Relaxed surfaces of Y6SnS4 (Cmcm)

Miller indices refer to the conventional cell with roughly a = 4.0 Å, b = 13.1 Å, c = 20.1 Å. A slab's termination, or an adsorbate's site, needn't be the most stable one. Unless it was free, the lattice is the bulk crystal's, which may come from another functional.

A (130) slab (24 S, 6 Sn and 36 Y atoms), relaxed in RPBE with the first 26 atoms held:
66
Lattice="8.9317 0 0 0 20.0545 0 0 0 24.2807" pbc="T T F"
Y 7.671 5.014 10.59
Sn 7.703 15.041 10.621
Sn 1.822 5.014 10.689
Y 1.855 15.041 10.72
Y 5.144 13.234 11.012
Y 5.144 16.848 11.012
S 2.469 12.47 11.294
S 2.469 17.612 11.294
Y 8.723 11.728 11.575
Y 8.723 18.354 11.575
S 6.07 10.818 11.878
S 6.07 19.264 11.878
Y 3.373 0 12.14
Y 3.373 10.027 12.14
S 0.676 0.79 12.402
S 0.676 9.237 12.402
Y 6.955 1.701 12.706
Y 6.955 8.327 12.706
S 4.277 2.443 12.986
S 4.277 7.584 12.986
Y 1.602 3.206 13.269
Y 1.602 6.821 13.269
Y 4.892 5.014 13.561
Sn 4.924 15.041 13.591
Sn 7.975 5.014 13.66
Y 8.007 15.041 13.69
Sn 1.521 15.041 7.452
Y 4.524 15.041 7.946
S 5.227 12.42 8.187
Y 7.922 13.266 8.159
Y 7.922 16.816 8.159
S 5.227 17.662 8.187
S 8.825 10.777 8.794
Y 2.531 11.825 8.752
Y 2.531 18.257 8.752
S 8.825 19.305 8.794
S 3.408 0.813 9.312
S 3.408 9.214 9.312
Y 6.144 10.103 9.355
Y 6.144 19.979 9.355
Y 0.76 1.624 9.915
S 7.02 2.495 9.851
S 7.02 7.532 9.851
Y 0.76 8.404 9.915
Y 4.361 3.137 10.394
Y 4.361 6.89 10.394
Y 2.385 13.164 13.887
Y 2.385 16.917 13.887
Y 5.986 11.651 14.366
S 8.658 12.522 14.43
S 8.658 17.56 14.43
Y 5.986 18.431 14.366
Y 0.602 0.076 14.926
Y 0.602 9.952 14.926
S 3.338 10.841 14.969
S 3.338 19.241 14.969
S 6.853 0.75 15.487
Y 4.216 1.798 15.529
Y 4.216 8.23 15.529
S 6.853 9.277 15.487
S 1.519 2.392 16.094
Y 7.756 3.238 16.121
Y 7.756 6.789 16.121
S 1.519 7.635 16.094
Y 2.223 5.014 16.335
Sn 5.225 5.014 16.828

A (130) slab (24 S, 6 Sn and 36 Y atoms), relaxed in RPBE with the first 40 atoms held:
66
Lattice="8.9317 0 0 0 20.0545 0 0 0 24.2807" pbc="T T F"
Sn 1.521 15.041 6.202
Y 4.524 15.041 6.696
S 5.227 12.42 6.937
Y 7.922 13.266 6.909
Y 7.922 16.816 6.909
S 5.227 17.662 6.937
S 8.825 10.777 7.544
Y 2.531 11.825 7.502
Y 2.531 18.257 7.502
S 8.825 19.305 7.544
S 3.408 0.813 8.062
S 3.408 9.214 8.062
Y 6.144 10.103 8.105
Y 6.144 19.979 8.105
S 7.02 2.495 8.601
S 7.02 7.532 8.601
Y 0.76 1.624 8.665
Y 0.76 8.404 8.665
Y 4.361 3.137 9.144
Y 4.361 6.89 9.144
Y 7.671 5.014 9.34
Sn 1.822 5.014 9.439
Sn 7.703 15.041 9.371
Y 1.855 15.041 9.47
Y 5.144 13.234 9.762
Y 5.144 16.848 9.762
S 2.469 12.47 10.044
S 2.469 17.612 10.044
Y 8.723 11.728 10.325
Y 8.723 18.354 10.325
S 6.07 10.818 10.628
S 6.07 19.264 10.628
Y 3.373 0 10.89
Y 3.373 10.027 10.89
S 0.676 0.79 11.152
S 0.676 9.237 11.152
Y 6.955 1.701 11.456
Y 6.955 8.327 11.456
S 4.277 2.443 11.736
S 4.277 7.584 11.736
Y 1.609 3.195 12.051
Y 1.609 6.832 12.051
Sn 7.955 5.014 12.344
Y 4.86 5.014 12.444
Y 8.049 15.041 12.405
Y 2.408 13.171 12.64
Y 2.408 16.91 12.64
Sn 4.937 15.041 12.708
Y 5.994 11.677 13.126
Y 5.994 18.405 13.126
S 8.679 12.521 13.166
S 8.679 17.561 13.166
Y 0.607 0.078 13.679
Y 0.607 9.949 13.679
S 3.341 10.836 13.711
S 3.341 19.246 13.711
S 6.856 0.744 14.235
S 6.856 9.283 14.235
Y 4.217 1.787 14.284
Y 4.217 8.241 14.284
Y 7.76 3.247 14.838
Y 7.76 6.781 14.838
S 1.52 2.391 14.862
S 1.52 7.636 14.862
Y 2.246 5.014 15.118
Sn 5.246 5.014 15.658

A (130) slab with H added as an adsorbate (1 H, 24 S, 6 Sn and 36 Y atoms), relaxed in RPBE with the first 40 atoms held:
67
Lattice="8.9317 0 0 0 20.0545 0 0 0 24.2807" pbc="T T F"
Sn 1.521 15.041 6.202
Y 4.524 15.041 6.696
S 5.227 12.42 6.937
Y 7.922 13.266 6.909
Y 7.922 16.816 6.909
S 5.227 17.662 6.937
S 8.825 10.777 7.544
Y 2.531 11.825 7.502
Y 2.531 18.257 7.502
S 8.825 19.305 7.544
S 3.408 0.813 8.062
S 3.408 9.214 8.062
Y 6.144 10.103 8.105
Y 6.144 19.979 8.105
S 7.02 2.495 8.601
S 7.02 7.532 8.601
Y 0.76 1.624 8.665
Y 0.76 8.404 8.665
Y 4.361 3.137 9.144
Y 4.361 6.89 9.144
Y 7.671 5.014 9.34
Sn 1.822 5.014 9.439
Sn 7.703 15.041 9.371
Y 1.855 15.041 9.47
Y 5.144 13.234 9.762
Y 5.144 16.848 9.762
S 2.469 12.47 10.044
S 2.469 17.612 10.044
Y 8.723 11.728 10.325
Y 8.723 18.354 10.325
S 6.07 10.818 10.628
S 6.07 19.264 10.628
Y 3.373 0 10.89
Y 3.373 10.027 10.89
S 0.676 0.79 11.152
S 0.676 9.237 11.152
Y 6.955 1.701 11.456
Y 6.955 8.327 11.456
S 4.277 2.443 11.736
S 4.277 7.584 11.736
Y 1.606 3.198 12.051
Y 1.606 6.829 12.052
Sn 7.943 5.014 12.337
Y 4.835 5.014 12.443
Y 8.042 15.041 12.407
Y 2.407 13.166 12.643
Y 2.407 16.915 12.643
Sn 4.93 15.041 12.704
Y 5.99 11.654 13.132
Y 5.99 18.427 13.132
S 8.673 12.521 13.167
S 8.673 17.56 13.166
Y 0.604 0.068 13.668
Y 0.604 9.959 13.669
S 3.339 10.828 13.717
S 3.339 19.253 13.717
S 6.853 0.764 14.242
S 6.853 9.263 14.242
Y 4.233 1.808 14.293
Y 4.232 8.219 14.293
S 1.528 2.373 14.853
Y 7.794 3.275 14.859
Y 7.794 6.752 14.859
S 1.527 7.654 14.853
Y 2.206 5.014 15.095
Sn 5.215 5.014 15.632
H 8.928 5.013 15.769

A (130) slab with H added as an adsorbate (1 H, 24 S, 6 Sn and 36 Y atoms), relaxed in RPBE with the first 40 atoms held:
67
Lattice="8.9317 0 0 0 20.0545 0 0 0 24.2807" pbc="T T F"
Sn 1.521 15.041 6.202
Y 4.524 15.041 6.696
S 5.227 12.42 6.937
Y 7.922 13.266 6.909
Y 7.922 16.816 6.909
S 5.227 17.662 6.937
S 8.825 10.777 7.544
Y 2.531 11.825 7.502
Y 2.531 18.257 7.502
S 8.825 19.305 7.544
S 3.408 0.813 8.062
S 3.408 9.214 8.062
Y 6.144 10.103 8.105
Y 6.144 19.979 8.105
S 7.02 2.495 8.601
S 7.02 7.532 8.601
Y 0.76 1.624 8.665
Y 0.76 8.404 8.665
Y 4.361 3.137 9.144
Y 4.361 6.89 9.144
Y 7.671 5.014 9.34
Sn 1.822 5.014 9.439
Sn 7.703 15.041 9.371
Y 1.855 15.041 9.47
Y 5.144 13.234 9.762
Y 5.144 16.848 9.762
S 2.469 12.47 10.044
S 2.469 17.612 10.044
Y 8.723 11.728 10.325
Y 8.723 18.354 10.325
S 6.07 10.818 10.628
S 6.07 19.264 10.628
Y 3.373 0 10.89
Y 3.373 10.027 10.89
S 0.676 0.79 11.152
S 0.676 9.237 11.152
Y 6.955 1.701 11.456
Y 6.955 8.327 11.456
S 4.277 2.443 11.736
S 4.277 7.584 11.736
Y 1.61 3.198 12.056
Y 1.61 6.829 12.056
Sn 7.948 5.014 12.345
Y 4.85 5.014 12.447
Y 8.112 15.041 12.429
Y 2.363 13.215 12.664
Sn 4.946 15.041 12.673
Y 2.362 16.866 12.663
Y 5.965 11.68 13.119
Y 5.965 18.402 13.119
S 8.639 12.479 13.154
S 8.639 17.603 13.154
H 1.316 15.041 13.333
Y 0.603 0.091 13.675
Y 0.603 9.936 13.675
S 3.322 10.854 13.711
S 3.322 19.228 13.711
S 6.843 0.747 14.231
S 6.843 9.28 14.231
Y 4.207 1.773 14.28
Y 4.208 8.253 14.28
Y 7.756 3.244 14.842
Y 7.756 6.784 14.842
S 1.517 2.395 14.872
S 1.518 7.632 14.872
Y 2.255 5.014 15.117
Sn 5.252 5.015 15.667

A (130) slab with OH added as an adsorbate (1 H, 1 O, 24 S, 6 Sn and 36 Y atoms), relaxed in RPBE with the first 40 atoms held:
68
Lattice="8.9317 0 0 0 20.0545 0 0 0 24.2807" pbc="T T F"
Sn 1.521 15.041 6.202
Y 4.524 15.041 6.696
S 5.227 12.42 6.937
Y 7.922 13.266 6.909
Y 7.922 16.816 6.909
S 5.227 17.662 6.937
S 8.825 10.777 7.544
Y 2.531 11.825 7.502
Y 2.531 18.257 7.502
S 8.825 19.305 7.544
S 3.408 0.813 8.062
S 3.408 9.214 8.062
Y 6.144 10.103 8.105
Y 6.144 19.979 8.105
S 7.02 2.495 8.601
S 7.02 7.532 8.601
Y 0.76 1.624 8.665
Y 0.76 8.404 8.665
Y 4.361 3.137 9.144
Y 4.361 6.89 9.144
Y 7.671 5.014 9.34
Sn 1.822 5.014 9.439
Sn 7.703 15.041 9.371
Y 1.855 15.041 9.47
Y 5.144 13.234 9.762
Y 5.144 16.848 9.762
S 2.469 12.47 10.044
S 2.469 17.612 10.044
Y 8.723 11.728 10.325
Y 8.723 18.354 10.325
S 6.07 10.818 10.628
S 6.07 19.264 10.628
Y 3.373 0 10.89
Y 3.373 10.027 10.89
S 0.676 0.79 11.152
S 0.676 9.237 11.152
Y 6.955 1.701 11.456
Y 6.955 8.327 11.456
S 4.277 2.443 11.736
S 4.277 7.584 11.736
Y 1.607 3.2 12.048
Y 1.608 6.828 12.05
Sn 7.946 5.017 12.343
Y 4.84 5.014 12.44
Y 8.042 15.041 12.404
Y 2.411 13.171 12.641
Y 2.41 16.91 12.64
Sn 4.934 15.041 12.715
Y 5.995 11.661 13.129
Y 5.994 18.421 13.13
S 8.676 12.529 13.168
S 8.676 17.552 13.168
Y 0.61 0.052 13.66
Y 0.611 9.975 13.66
S 3.346 10.834 13.712
S 3.345 19.246 13.712
S 6.862 0.76 14.238
S 6.864 9.269 14.24
Y 4.24 1.797 14.289
Y 4.244 8.23 14.288
S 1.541 2.352 14.832
S 1.544 7.677 14.834
Y 7.777 3.276 14.856
Y 7.783 6.756 14.858
Y 2.191 5.014 15.12
Sn 5.185 5.021 15.635
O 8.915 5.01 16.079
H 8.645 5.016 17.013

A (130) slab with N added as an adsorbate (1 N, 24 S, 6 Sn and 36 Y atoms), relaxed in RPBE with the first 40 atoms held:
67
Lattice="8.9317 0 0 0 20.0545 0 0 0 24.2807" pbc="T T F"
Sn 1.521 15.041 6.202
Y 4.524 15.041 6.696
S 5.227 12.42 6.937
Y 7.922 13.266 6.909
Y 7.922 16.816 6.909
S 5.227 17.662 6.937
S 8.825 10.777 7.544
Y 2.531 11.825 7.502
Y 2.531 18.257 7.502
S 8.825 19.305 7.544
S 3.408 0.813 8.062
S 3.408 9.214 8.062
Y 6.144 10.103 8.105
Y 6.144 19.979 8.105
S 7.02 2.495 8.601
S 7.02 7.532 8.601
Y 0.76 1.624 8.665
Y 0.76 8.404 8.665
Y 4.361 3.137 9.144
Y 4.361 6.89 9.144
Y 7.671 5.014 9.34
Sn 1.822 5.014 9.439
Sn 7.703 15.041 9.371
Y 1.855 15.041 9.47
Y 5.144 13.234 9.762
Y 5.144 16.848 9.762
S 2.469 12.47 10.044
S 2.469 17.612 10.044
Y 8.723 11.728 10.325
Y 8.723 18.354 10.325
S 6.07 10.818 10.628
S 6.07 19.264 10.628
Y 3.373 0 10.89
Y 3.373 10.027 10.89
S 0.676 0.79 11.152
S 0.676 9.237 11.152
Y 6.955 1.701 11.456
Y 6.955 8.327 11.456
S 4.277 2.443 11.736
S 4.277 7.584 11.736
Y 1.606 3.188 12.014
Y 1.606 6.839 12.014
Y 4.9 5.014 12.384
Sn 7.978 5.014 12.38
Y 8.043 15.041 12.395
Y 2.423 13.175 12.635
Y 2.423 16.907 12.635
Sn 4.942 15.041 12.706
Y 5.997 11.686 13.113
Y 5.998 18.397 13.114
S 8.682 12.542 13.161
S 8.682 17.54 13.161
Y 0.606 0.024 13.642
Y 0.606 10.004 13.642
S 3.354 10.828 13.696
S 3.355 19.254 13.696
S 6.866 0.755 14.227
S 6.866 9.274 14.226
Y 4.249 1.813 14.291
Y 4.249 8.214 14.291
S 1.558 2.314 14.767
S 1.557 7.714 14.767
Y 7.825 3.346 15.091
Y 7.823 6.684 15.091
Y 1.96 5.014 15.26
Sn 5.055 5.017 15.549
N 8.837 5.015 15.917

A (130) slab with N added as an adsorbate (1 N, 24 S, 6 Sn and 36 Y atoms), relaxed in RPBE with the first 40 atoms held:
67
Lattice="8.9317 0 0 0 20.0545 0 0 0 24.2807" pbc="T T F"
Sn 1.521 15.041 6.202
Y 4.524 15.041 6.696
S 5.227 12.42 6.937
Y 7.922 13.266 6.909
Y 7.922 16.816 6.909
S 5.227 17.662 6.937
S 8.825 10.777 7.544
Y 2.531 11.825 7.502
Y 2.531 18.257 7.502
S 8.825 19.305 7.544
S 3.408 0.813 8.062
S 3.408 9.214 8.062
Y 6.144 10.103 8.105
Y 6.144 19.979 8.105
S 7.02 2.495 8.601
S 7.02 7.532 8.601
Y 0.76 1.624 8.665
Y 0.76 8.404 8.665
Y 4.361 3.137 9.144
Y 4.361 6.89 9.144
Y 7.671 5.014 9.34
Sn 1.822 5.014 9.439
Sn 7.703 15.041 9.371
Y 1.855 15.041 9.47
Y 5.144 13.234 9.762
Y 5.144 16.848 9.762
S 2.469 12.47 10.044
S 2.469 17.612 10.044
Y 8.723 11.728 10.325
Y 8.723 18.354 10.325
S 6.07 10.818 10.628
S 6.07 19.264 10.628
Y 3.373 0 10.89
Y 3.373 10.027 10.89
S 0.676 0.79 11.152
S 0.676 9.237 11.152
Y 6.955 1.701 11.456
Y 6.955 8.327 11.456
S 4.277 2.443 11.736
S 4.277 7.584 11.736
N 1.417 15.039 11.858
Y 1.612 3.194 12.055
Y 1.612 6.832 12.055
Sn 7.952 5.012 12.34
Y 4.858 5.014 12.441
Y 8.207 15.041 12.357
Y 2.425 13.254 12.59
Y 2.423 16.824 12.59
Sn 5.044 15.04 12.75
Y 5.993 11.688 13.127
Y 5.994 18.392 13.126
S 8.686 12.481 13.21
S 8.686 17.599 13.213
Y 0.64 0.107 13.679
Y 0.639 9.921 13.678
S 3.36 10.827 13.72
S 3.361 19.253 13.719
S 6.871 0.749 14.219
S 6.871 9.277 14.22
Y 4.23 1.787 14.279
Y 4.23 8.239 14.279
Y 7.767 3.251 14.84
Y 7.768 6.774 14.84
S 1.535 2.403 14.867
S 1.534 7.623 14.867
Y 2.262 5.013 15.125
Sn 5.261 5.012 15.662

A (130) slab (32 S, 8 Sn and 48 Y atoms), relaxed in r2SCAN:
88
Lattice="8.8525 0 0 0 19.8704 0 0 0 27.1438" pbc="T T F"
Sn 1.44 14.903 7.524
Y 4.403 14.903 7.958
Y 7.792 13.165 8.246
Y 7.792 16.641 8.246
S 5.126 12.334 8.255
S 5.126 17.472 8.255
S 8.716 10.692 8.836
Y 2.463 11.772 8.831
Y 2.463 18.034 8.831
S 8.716 19.114 8.836
S 3.35 0.759 9.343
S 3.35 9.176 9.343
Y 6.042 10.056 9.379
Y 6.042 19.75 9.379
Y 0.735 1.646 9.848
S 6.912 2.431 9.846
S 6.912 7.504 9.846
Y 0.735 8.29 9.848
Sn 1.75 4.968 10.145
Y 4.268 3.147 10.29
Y 4.268 6.788 10.29
Y 7.536 4.968 10.52
Y 1.846 14.903 10.708
Sn 7.632 14.903 10.738
Y 5.065 13.114 11.031
Y 5.065 16.691 11.031
S 2.423 12.373 11.434
S 2.423 17.432 11.434
Y 8.589 11.712 11.543
Y 8.589 18.093 11.543
S 5.995 10.73 11.946
S 5.995 19.076 11.946
Y 3.325 0.004 12.107
Y 3.325 9.931 12.107
S 0.639 0.736 12.357
S 0.639 9.199 12.357
Y 6.904 1.737 12.628
Y 6.904 8.198 12.628
S 4.245 2.423 12.899
S 4.245 7.512 12.899
Y 1.621 3.195 13.07
Y 1.621 6.74 13.07
Y 4.911 4.968 13.416
Sn 7.968 4.968 13.53
Sn 4.813 14.903 13.613
Y 7.869 14.903 13.728
Y 2.307 13.131 14.074
Y 2.307 16.675 14.074
S 8.535 12.358 14.245
S 8.535 17.447 14.245
Y 5.877 11.672 14.516
Y 5.877 18.133 14.516
S 3.289 10.672 14.786
S 3.289 19.134 14.786
Y 0.603 9.939 15.036
Y 0.603 19.866 15.036
S 6.785 0.795 15.198
S 6.785 9.141 15.198
Y 4.191 1.777 15.601
Y 4.191 8.158 15.601
S 1.505 2.438 15.71
S 1.505 7.497 15.71
Y 7.715 3.179 16.113
Y 7.715 6.756 16.113
Y 2.082 4.968 16.435
Sn 5.149 4.968 16.406
Y 5.245 14.903 16.624
Y 8.512 13.082 16.854
Y 8.512 16.724 16.854
Sn 2.178 14.903 16.998
Y 3.193 11.581 17.296
S 5.869 12.367 17.298
S 5.869 17.439 17.298
Y 3.193 18.225 17.296
Y 6.738 0.121 17.765
Y 6.738 9.815 17.765
S 0.578 10.694 17.8
S 0.578 19.111 17.8
S 4.064 0.757 18.307
Y 1.464 1.837 18.313
Y 1.464 8.099 18.313
S 4.064 9.178 18.307
S 7.654 2.399 18.889
Y 4.988 3.23 18.898
Y 4.988 6.706 18.898
S 7.654 7.537 18.889
Y 8.377 4.968 19.186
Sn 2.488 4.968 19.619

A (130) slab with S8Y12 beyond the crystal's formula (32 S, 6 Sn and 48 Y atoms), relaxed in r2SCAN:
86
Lattice="8.8525 0 0 0 19.8704 0 0 0 26.9664" pbc="T T F"
Y 7.635 14.903 7.876
S 8.416 12.302 8.123
Y 2.18 13.109 8.144
Y 2.18 16.696 8.144
S 8.416 17.504 8.123
S 3.192 10.642 8.697
S 3.192 19.164 8.697
Y 5.815 11.608 8.787
Y 5.815 18.197 8.787
S 6.692 0.827 9.308
S 6.692 9.108 9.308
Y 0.516 10.032 9.29
Y 0.516 19.773 9.29
Y 4.058 1.69 9.765
S 1.383 2.448 9.782
S 1.383 7.488 9.782
Y 4.058 8.245 9.765
Sn 5.07 4.968 10.094
Y 7.614 3.181 10.27
Y 7.614 6.754 10.27
Y 5.195 14.903 10.346
Y 2.01 4.968 10.486
Sn 2.15 14.903 10.571
Y 8.392 13.109 10.886
Y 8.392 16.697 10.886
S 5.746 12.392 11.317
S 5.746 17.413 11.317
Y 3.064 11.701 11.403
Y 3.064 18.104 11.403
S 0.474 10.722 11.85
S 0.474 19.083 11.85
Y 6.66 9.94 12.048
Y 6.66 19.865 12.048
S 3.979 0.754 12.258
S 3.979 9.181 12.258
Y 1.392 1.743 12.568
Y 1.392 8.192 12.568
S 7.572 2.418 12.863
S 7.572 7.517 12.863
Y 4.944 3.2 13.039
Y 4.944 6.735 13.039
Y 8.247 4.968 13.383
Sn 2.427 4.968 13.494
Sn 8.184 14.903 13.472
Y 2.364 14.903 13.583
Y 5.667 13.135 13.927
Y 5.667 16.671 13.927
S 3.039 12.353 14.103
S 3.039 17.452 14.103
Y 0.367 11.678 14.398
Y 0.367 18.127 14.398
S 6.632 10.689 14.708
S 6.632 19.117 14.708
Y 3.951 0.005 14.919
Y 3.951 9.93 14.919
S 1.285 0.787 15.116
S 1.285 9.148 15.116
Y 7.547 1.766 15.563
S 4.865 2.457 15.649
S 4.865 7.478 15.649
Y 7.547 8.169 15.563
Y 2.219 3.174 16.081
Y 2.219 6.761 16.081
Sn 8.461 4.968 16.396
Y 8.601 14.903 16.48
Y 5.416 4.968 16.621
Y 2.998 13.117 16.697
Y 2.998 16.689 16.697
Sn 5.541 14.903 16.872
Y 6.553 11.626 17.201
S 0.375 12.383 17.184
S 0.375 17.423 17.184
Y 6.553 18.18 17.201
Y 1.243 0.097 17.677
Y 1.243 9.838 17.677
S 3.919 10.763 17.658
S 3.919 19.043 17.658
Y 4.796 1.673 18.18
Y 4.796 8.262 18.18
S 7.419 0.707 18.269
S 7.419 9.228 18.269
S 2.195 2.367 18.843
Y 8.432 3.174 18.822
Y 8.432 6.761 18.822
S 2.195 7.568 18.843
Y 2.977 4.968 19.09

A (130) slab with S2SnY6 beyond the crystal's formula (30 S, 8 Sn and 48 Y atoms), relaxed in r2SCAN:
86
Lattice="8.8525 0 0 0 19.8704 0 0 0 27.1438" pbc="T T F"
Sn 1.462 14.935 7.537
Y 4.43 14.927 7.97
Y 7.809 13.176 8.246
S 5.135 12.351 8.259
Y 7.806 16.652 8.262
S 5.129 17.515 8.267
S 8.719 10.701 8.839
Y 2.474 11.787 8.836
Y 2.444 17.988 8.829
S 8.748 19.132 8.875
S 3.347 9.186 9.347
Y 6.041 10.066 9.378
Y 6.11 19.748 9.393
S 6.896 7.508 9.841
Y 0.728 8.286 9.844
Y 0.696 1.697 9.885
S 6.892 2.439 9.85
Sn 1.72 4.995 10.117
Y 4.226 3.143 10.285
Y 4.247 6.791 10.292
Y 7.513 4.977 10.535
Y 1.843 14.913 10.719
Sn 7.626 14.901 10.739
Y 5.071 13.115 11.039
Y 5.054 16.707 11.028
S 2.423 12.381 11.44
S 2.425 17.435 11.447
Y 8.59 11.725 11.546
Y 8.613 18.089 11.561
S 5.998 10.732 11.945
S 6.019 19.063 11.957
Y 3.321 0.02 12.11
Y 3.325 9.939 12.112
S 0.614 0.739 12.392
S 0.636 9.202 12.351
Y 6.894 1.746 12.625
Y 6.897 8.203 12.627
S 4.248 2.443 12.896
S 4.238 7.518 12.896
Y 1.627 3.195 13.05
Y 1.614 6.738 13.055
Y 4.916 4.977 13.411
Sn 7.972 4.953 13.537
Sn 4.809 14.917 13.607
Y 7.865 14.894 13.733
Y 2.314 13.132 14.089
Y 2.301 16.675 14.094
S 8.543 12.353 14.248
S 8.532 17.428 14.248
Y 5.883 11.667 14.517
Y 5.886 18.124 14.519
S 3.292 10.669 14.792
S 3.314 19.131 14.752
Y 0.603 9.931 15.032
Y 0.607 19.85 15.034
S 6.761 0.808 15.187
S 6.783 9.138 15.199
Y 4.168 1.781 15.583
Y 4.191 8.146 15.598
S 1.503 2.436 15.697
S 1.505 7.489 15.703
Y 7.726 3.163 16.115
Y 7.709 6.755 16.105
Y 2.085 4.958 16.425
Sn 5.154 4.969 16.405
Y 5.268 14.893 16.608
Y 8.533 13.079 16.852
Y 8.554 16.727 16.859
Sn 2.208 14.876 17.026
Y 3.199 11.585 17.3
S 5.884 12.363 17.302
S 5.888 17.432 17.294
Y 3.232 18.174 17.259
Y 6.67 0.123 17.751
Y 6.74 9.805 17.766
S 0.581 10.684 17.797
S 4.032 0.738 18.269
Y 1.484 1.883 18.315
Y 1.454 8.084 18.308
S 4.062 9.169 18.305
S 7.652 2.355 18.877
Y 4.975 3.219 18.882
Y 4.971 6.694 18.898
S 7.645 7.52 18.885
Y 8.351 4.944 19.174
Sn 2.466 4.936 19.607

A (130) slab with S8Y12 beyond the crystal's formula (32 S, 6 Sn and 48 Y atoms), relaxed in r2SCAN:
86
Lattice="8.8525 0 0 0 19.8704 0 0 0 27.1438" pbc="T T F"
Sn 1.39 14.903 7.544
Y 4.344 14.903 7.961
S 5.077 12.347 8.276
Y 7.724 13.201 8.259
Y 7.724 16.605 8.259
S 5.077 17.458 8.276
S 8.65 10.772 8.875
Y 2.415 11.797 8.856
Y 2.415 18.009 8.856
S 8.65 19.034 8.875
S 3.308 0.749 9.294
S 3.308 9.186 9.294
Y 5.988 10.055 9.386
Y 5.988 19.75 9.386
S 6.894 2.428 9.835
S 6.894 7.508 9.835
Y 0.691 1.478 9.861
Y 0.691 8.457 9.861
Y 4.227 3.147 10.288
Y 4.227 6.788 10.288
Y 7.625 4.968 10.491
Y 1.809 14.903 10.735
Sn 7.598 14.903 10.787
Y 5.032 13.121 11.047
Y 5.032 16.685 11.047
S 2.401 12.386 11.477
S 2.401 17.419 11.477
Y 8.563 11.758 11.575
Y 8.563 18.048 11.575
S 5.981 10.744 11.955
S 5.981 19.062 11.955
Y 3.314 0.013 12.072
Y 3.314 9.922 12.072
S 0.618 0.685 12.398
S 0.618 9.25 12.398
Y 6.905 1.737 12.606
Y 6.905 8.198 12.606
S 4.27 2.412 12.884
S 4.27 7.523 12.884
Y 1.654 3.178 12.992
Y 1.654 6.757 12.992
Y 4.93 4.968 13.342
Sn 8.018 4.968 13.484
Sn 4.762 14.903 13.66
Y 7.851 14.903 13.802
Y 2.274 13.113 14.151
Y 2.274 16.692 14.151
S 8.51 12.347 14.26
S 8.51 17.458 14.26
Y 5.875 11.672 14.538
Y 5.875 18.133 14.538
S 3.31 10.62 14.745
S 3.31 19.185 14.745
Y 0.614 9.949 15.072
Y 0.614 19.857 15.072
S 6.8 0.808 15.189
S 6.8 9.127 15.189
Y 4.217 1.822 15.568
Y 4.217 8.113 15.568
S 1.527 2.451 15.667
S 1.527 7.484 15.667
Y 7.749 3.185 16.097
Y 7.749 6.75 16.097
Y 2.118 4.968 16.409
Sn 5.182 4.968 16.357
Y 5.156 14.903 16.653
Y 8.553 13.082 16.855
Y 8.553 16.723 16.855
Y 3.237 11.413 17.283
S 5.886 12.363 17.309
S 5.886 17.443 17.309
Y 3.237 18.392 17.283
Y 6.792 0.12 17.757
Y 6.792 9.815 17.757
S 0.62 10.684 17.849
S 0.62 19.122 17.849
S 4.13 0.836 18.268
Y 1.513 1.861 18.288
Y 1.513 8.074 18.288
S 4.13 9.099 18.268
S 7.704 2.412 18.867
Y 5.056 3.266 18.885
Y 5.056 6.67 18.885
S 7.704 7.523 18.867
Y 8.436 4.968 19.182
Sn 2.538 4.968 19.6

A (130) slab with S8Y10 beyond the crystal's formula (32 S, 6 Sn and 46 Y atoms), relaxed in r2SCAN:
84
Lattice="8.8525 0 0 0 19.8704 0 0 0 26.9664" pbc="T T F"
Y 7.568 14.952 8.018
S 8.534 12.376 8.103
S 8.238 17.53 8.149
Y 2.398 13.062 8.258
S 3.273 10.592 8.687
Y 5.89 11.643 8.796
Y 5.687 18.221 8.822
S 3.139 19.196 8.801
Y 0.48 19.774 9.247
S 6.656 0.826 9.321
S 6.756 9.118 9.301
Y 0.582 10.052 9.285
Y 4.04 1.734 9.802
S 1.356 2.437 9.793
S 1.408 7.492 9.804
Y 4.11 8.222 9.774
Sn 5.061 4.981 10.075
Y 7.595 3.197 10.299
Y 7.623 6.747 10.292
Sn 2.118 15.141 10.346
Y 2.009 4.962 10.49
Y 5.179 14.832 10.495
Y 8.488 13.129 10.879
Y 8.299 16.697 10.907
S 5.683 17.416 11.327
Y 3.103 11.686 11.397
S 5.822 12.341 11.353
Y 3.053 18.175 11.43
S 0.453 19.07 11.802
S 0.494 10.717 11.854
Y 6.642 0 12.04
Y 6.692 9.897 12.062
S 3.98 0.776 12.279
S 3.988 9.178 12.262
Y 1.388 1.712 12.564
Y 1.401 8.193 12.569
S 7.594 2.425 12.878
S 7.605 7.482 12.891
Y 4.967 3.208 13.022
Y 4.974 6.726 13.016
Y 2.348 14.918 13.44
Sn 2.446 4.986 13.498
Y 8.263 4.953 13.526
Sn 8.165 14.885 13.468
Y 5.637 13.145 13.95
Y 5.645 16.662 13.944
S 3.006 12.389 14.076
S 3.018 17.446 14.088
Y 0.358 11.677 14.397
Y 0.37 18.158 14.402
S 6.623 10.693 14.705
S 6.631 19.095 14.688
Y 3.969 0 14.926
Y 3.92 9.974 14.904
S 1.265 9.153 15.113
S 1.306 0.801 15.164
Y 7.558 1.695 15.537
S 4.928 2.454 15.639
S 4.789 7.53 15.613
Y 7.508 8.184 15.569
Y 2.312 3.173 16.06
Y 2.123 6.742 16.087
Y 5.432 5.039 16.471
Y 8.603 14.908 16.477
Sn 8.493 4.729 16.621
Y 2.989 13.123 16.674
Y 3.017 16.674 16.667
Sn 5.55 14.889 16.892
Y 6.502 11.648 17.192
S 0.35 12.378 17.163
S 0.403 17.433 17.173
Y 6.571 18.136 17.164
S 3.955 19.044 17.646
Y 1.278 0.097 17.719
Y 1.177 9.818 17.681
S 3.855 10.752 17.665
Y 4.924 1.649 18.145
S 7.472 0.675 18.165
Y 4.721 8.227 18.17
S 7.338 9.279 18.279
Y 8.213 6.808 18.709
S 2.374 2.34 18.817
Y 3.044 4.918 18.948
S 2.077 7.494 18.863
